Relaxed surfaces of Hf3N2 (R-3m)

Miller indices refer to the conventional cell with roughly a = 3.2 Å, c = 23.1 Å. A slab's termination, or an adsorbate's site, needn't be the most stable one. Unless it was free, the lattice is the bulk crystal's, which may come from another functional.

A (01-15) slab (18 Hf and 12 N atoms), relaxed in PBEsol:
30
Lattice="3.194 0 0 1.597 8.9783 0 0 0 27.3684" pbc="T T F"
N 3.193 4.895 7.592
Hf 1.596 6.386 7.58
N 3.194 1.734 7.828
Hf 1.597 3.331 7.875
Hf 1.598 0.251 8.047
Hf 3.194 5.077 9.913
N 1.597 3.475 9.989
N 1.597 0.313 10.24
Hf 3.194 1.893 10.166
Hf 1.599 7.674 10.357
Hf 1.598 3.617 12.235
N 3.194 2.033 12.388
Hf 1.598 0.452 12.492
N 1.597 7.862 12.624
Hf 3.194 6.273 12.749
Hf 3.194 2.198 14.619
N 1.597 0.609 14.744
Hf 1.596 8.019 14.876
N 3.194 6.438 14.98
Hf 1.596 4.854 15.133
Hf 1.595 0.797 17.012
N 1.597 8.158 17.129
Hf 3.194 6.578 17.202
N 1.597 4.996 17.379
Hf 3.194 3.395 17.456
Hf 1.596 8.22 19.321
Hf 1.597 5.14 19.493
N 3.194 6.737 19.541
Hf 1.598 2.085 19.789
N 3.194 3.576 19.776

A (01-15) slab with Hf3 beyond the crystal's formula (30 Hf and 18 N atoms), relaxed in PBEsol:
48
Lattice="3.194 0 0 0 17.9566 0 0 0 24.9948" pbc="T T F"
N 0 4.866 7.569
Hf 1.597 6.381 7.58
N 1.597 13.859 7.575
Hf 0 15.358 7.575
Hf 1.597 3.359 7.843
N 1.597 10.706 7.838
Hf 0 12.309 7.879
Hf 1.597 0.112 8.02
Hf 0 9.227 8.054
Hf 0 5.031 9.881
Hf 1.597 14.068 9.901
N 1.597 3.459 10.01
N 0 12.455 9.992
Hf 0 1.87 10.157
N 0 9.288 10.241
Hf 1.597 10.869 10.17
N 1.597 0.284 10.254
Hf 1.597 7.662 10.364
Hf 0 16.681 10.364
Hf 1.597 3.614 12.224
Hf 0 12.593 12.223
N 0 2.026 12.37
N 1.597 11.012 12.397
Hf 1.597 0.457 12.497
Hf 0 9.435 12.497
N 1.597 7.858 12.598
N 0 16.844 12.625
Hf 0 6.277 12.772
Hf 1.597 15.256 12.771
Hf 0 2.189 14.63
Hf 1.597 11.207 14.631
N 1.597 0.629 14.741
Hf 1.597 8.001 14.825
N 0 9.582 14.753
Hf 0 17 14.838
N 0 6.415 15.002
N 1.597 15.411 14.985
Hf 1.597 4.802 15.093
Hf 0 13.839 15.114
Hf 0 9.643 16.941
Hf 1.597 0.801 16.975
Hf 0 6.561 17.116
N 1.597 8.164 17.156
Hf 1.597 15.51 17.152
Hf 0 3.512 17.42
N 1.597 5.011 17.42
Hf 1.597 12.488 17.414
N 0 14.003 17.425

A (01-15) slab with Hf beyond the crystal's formula (28 Hf and 18 N atoms), relaxed in PBEsol:
46
Lattice="3.194 0 0 0 17.9566 0 0 0 24.9948" pbc="T T F"
Hf 0 15.325 7.638
N 1.597 13.841 7.656
N 0 1.663 7.845
Hf 1.597 3.214 7.834
N 1.597 10.704 7.921
Hf 0 12.296 7.963
Hf 1.597 0.17 8.083
Hf 0 9.209 8.149
Hf 0 5.038 9.745
N 1.597 3.457 9.956
Hf 1.597 14.038 9.994
Hf 0 1.886 10.134
N 0 12.449 10.084
Hf 1.597 10.878 10.232
N 1.597 0.281 10.259
Hf 1.597 7.719 10.329
N 0 9.325 10.275
Hf 0 16.623 10.399
Hf 1.597 3.602 12.172
Hf 0 12.622 12.349
N 0 2.029 12.368
N 1.597 11.024 12.446
Hf 1.597 0.457 12.497
N 1.597 7.846 12.549
Hf 0 9.435 12.497
Hf 0 6.248 12.646
N 0 16.841 12.626
Hf 1.597 15.268 12.822
Hf 0 2.247 14.596
N 1.597 0.632 14.736
N 0 9.544 14.72
Hf 1.597 11.151 14.666
Hf 1.597 7.992 14.763
N 0 6.421 14.911
Hf 0 16.983 14.861
Hf 1.597 4.832 15.001
N 1.597 15.412 15.039
Hf 0 13.832 15.249
Hf 0 9.661 16.845
Hf 1.597 0.743 16.911
Hf 0 6.573 17.032
N 1.597 8.166 17.074
N 0 17.207 17.15
Hf 1.597 15.655 17.161
N 1.597 5.029 17.339
Hf 0 3.545 17.356
